Relaxed structures: ScNb2B4

In ScNb2B4, every Nb atom was replaced by Ti, Mo or W. Each began in the structure of ScNb2B4, and the atoms and the lattice relaxed within its symmetry.

ScNb2B4 (Immm), relaxed in BEEF-vdW (VASP):
{"group": "Immm", "cell": {"a": 3.131, "b": 3.386, "c": 14.202}, "sites": [["B", "4i", 0, 0, 0.4356], ["B", "4j", 0, 0.5, 0.1326], ["Nb", "4j", 0, 0.5, 0.3152], ["Sc", "2a", 0, 0, 0]]}

ScNb2B4 (Immm), relaxed in LDA (VASP):
{"group": "Immm", "cell": {"a": 3.097, "b": 3.337, "c": 14.036}, "sites": [["B", "4i", 0, 0, 0.4355], ["B", "4j", 0, 0.5, 0.1326], ["Nb", "4j", 0, 0.5, 0.315], ["Sc", "2a", 0, 0, 0]]}

ScNb2B4 (Immm), relaxed in r2SCAN+rVV10+SOC (our DFT code):
{"group": "Immm", "cell": {"a": 3.124, "b": 3.381, "c": 14.176}, "sites": [["B", "4i", 0, 0, 0.4354], ["B", "4j", 0, 0.5, 0.1327], ["Nb", "4j", 0, 0.5, 0.315], ["Sc", "2a", 0, 0, 0]]}

ScNb2B4 (Immm), relaxed in HSE06 (our DFT code):
{"group": "Immm", "cell": {"a": 3.121, "b": 3.363, "c": 14.155}, "sites": [["B", "4i", 0, 0, 0.4351], ["B", "4j", 0, 0.5, 0.1331], ["Nb", "4j", 0, 0.5, 0.3151], ["Sc", "2a", 0, 0, 0]]}

ScNb2B4 (Immm), relaxed in optB88-vdW (CP2K):
{"group": "Immm", "cell": {"a": 3.131, "b": 3.395, "c": 14.206}, "sites": [["B", "4i", 0, 0, 0.4356], ["B", "4j", 0, 0.5, 0.1324], ["Nb", "4j", 0, 0.5, 0.315], ["Sc", "2a", 0, 0, 0]]}

ScTi2B4 (Immm), relaxed in r2SCAN (our DFT code):
{"group": "Immm", "cell": {"a": 3.085, "b": 3.374, "c": 13.906}, "sites": [["B", "4i", 0, 0, 0.4322], ["B", "4j", 0, 0.5, 0.1354], ["Sc", "2a", 0, 0, 0], ["Ti", "4j", 0, 0.5, 0.3139]]}

ScTi2B4 (Immm), relaxed in PBEsol (our DFT code):
{"group": "Immm", "cell": {"a": 3.071, "b": 3.34, "c": 13.826}, "sites": [["B", "4i", 0, 0, 0.4326], ["B", "4j", 0, 0.5, 0.1355], ["Sc", "2a", 0, 0, 0], ["Ti", "4j", 0, 0.5, 0.3138]]}

ScTi2B4 (Immm), relaxed in BEEF-vdW (VASP):
{"group": "Immm", "cell": {"a": 3.086, "b": 3.372, "c": 13.907}, "sites": [["B", "4i", 0, 0, 0.4326], ["B", "4j", 0, 0.5, 0.1352], ["Sc", "2a", 0, 0, 0], ["Ti", "4j", 0, 0.5, 0.3138]]}

ScTi2B4 (Immm), relaxed in r2SCAN+rVV10+SOC (our DFT code):
{"group": "Immm", "cell": {"a": 3.082, "b": 3.367, "c": 13.886}, "sites": [["B", "4i", 0, 0, 0.4323], ["B", "4j", 0, 0.5, 0.1355], ["Sc", "2a", 0, 0, 0], ["Ti", "4j", 0, 0.5, 0.3138]]}

ScTi2B4 (Immm), relaxed in HSE06 (our DFT code):
{"group": "Immm", "cell": {"a": 3.072, "b": 3.356, "c": 13.876}, "sites": [["B", "4i", 0, 0, 0.432], ["B", "4j", 0, 0.5, 0.1357], ["Sc", "2a", 0, 0, 0], ["Ti", "4j", 0, 0.5, 0.3137]]}

ScTi2B4 (Immm), relaxed in optB88-vdW (CP2K):
{"group": "Immm", "cell": {"a": 3.084, "b": 3.379, "c": 13.904}, "sites": [["B", "4i", 0, 0, 0.4323], ["B", "4j", 0, 0.5, 0.1353], ["Sc", "2a", 0, 0, 0], ["Ti", "4j", 0, 0.5, 0.3138]]}

ScMo2B4 (Immm), relaxed in PBEsol (our DFT code):
{"group": "Immm", "cell": {"a": 3.097, "b": 3.231, "c": 13.734}, "sites": [["B", "4i", 0, 0, 0.4331], ["B", "4j", 0, 0.5, 0.1355], ["Mo", "4j", 0, 0.5, 0.3124], ["Sc", "2a", 0, 0, 0]]}

ScMo2B4 (Immm), relaxed in BEEF-vdW (VASP):
{"group": "Immm", "cell": {"a": 3.116, "b": 3.268, "c": 13.826}, "sites": [["B", "4i", 0, 0, 0.4333], ["B", "4j", 0, 0.5, 0.135], ["Mo", "4j", 0, 0.5, 0.3126], ["Sc", "2a", 0, 0, 0]]}

ScMo2B4 (Immm), relaxed in r2SCAN+rVV10+SOC (our DFT code):
{"group": "Immm", "cell": {"a": 3.107, "b": 3.253, "c": 13.773}, "sites": [["B", "4i", 0, 0, 0.4329], ["B", "4j", 0, 0.5, 0.1354], ["Mo", "4j", 0, 0.5, 0.3123], ["Sc", "2a", 0, 0, 0]]}

ScMo2B4 (Immm), relaxed in HSE06 (our DFT code):
{"group": "Immm", "cell": {"a": 3.1, "b": 3.241, "c": 13.729}, "sites": [["B", "4i", 0, 0, 0.4327], ["B", "4j", 0, 0.5, 0.1359], ["Mo", "4j", 0, 0.5, 0.3121], ["Sc", "2a", 0, 0, 0]]}

ScMo2B4 (Immm), relaxed in optB88-vdW (CP2K):
{"group": "Immm", "cell": {"a": 3.114, "b": 3.277, "c": 13.825}, "sites": [["B", "4i", 0, 0, 0.4332], ["B", "4j", 0, 0.5, 0.1347], ["Mo", "4j", 0, 0.5, 0.3122], ["Sc", "2a", 0, 0, 0]]}

ScW2B4 (Immm), relaxed in PBEsol (our DFT code):
{"group": "Immm", "cell": {"a": 3.098, "b": 3.246, "c": 13.713}, "sites": [["B", "4i", 0, 0, 0.4334], ["B", "4j", 0, 0.5, 0.136], ["Sc", "2a", 0, 0, 0], ["W", "4j", 0, 0.5, 0.3124]]}

ScW2B4 (Immm), relaxed in BEEF-vdW (VASP):
{"group": "Immm", "cell": {"a": 3.116, "b": 3.281, "c": 13.795}, "sites": [["B", "4i", 0, 0, 0.4336], ["B", "4j", 0, 0.5, 0.1357], ["Sc", "2a", 0, 0, 0], ["W", "4j", 0, 0.5, 0.3125]]}

ScW2B4 (Immm), relaxed in LDA (VASP):
{"group": "Immm", "cell": {"a": 3.084, "b": 3.23, "c": 13.657}, "sites": [["B", "4i", 0, 0, 0.4336], ["B", "4j", 0, 0.5, 0.1356], ["Sc", "2a", 0, 0, 0], ["W", "4j", 0, 0.5, 0.3124]]}

ScW2B4 (Immm), relaxed in r2SCAN+rVV10+SOC (our DFT code):
{"group": "Immm", "cell": {"a": 3.103, "b": 3.263, "c": 13.734}, "sites": [["B", "4i", 0, 0, 0.4332], ["B", "4j", 0, 0.5, 0.1362], ["Sc", "2a", 0, 0, 0], ["W", "4j", 0, 0.5, 0.3123]]}

ScW2B4 (Immm), relaxed in HSE06 (our DFT code):
{"group": "Immm", "cell": {"a": 3.103, "b": 3.259, "c": 13.714}, "sites": [["B", "4i", 0, 0, 0.433], ["B", "4j", 0, 0.5, 0.1364], ["Sc", "2a", 0, 0, 0], ["W", "4j", 0, 0.5, 0.3122]]}

ScW2B4 (Immm), relaxed in optB88-vdW (CP2K):
{"group": "Immm", "cell": {"a": 3.113, "b": 3.285, "c": 13.777}, "sites": [["B", "4i", 0, 0, 0.4334], ["B", "4j", 0, 0.5, 0.1358], ["Sc", "2a", 0, 0, 0], ["W", "4j", 0, 0.5, 0.3122]]}
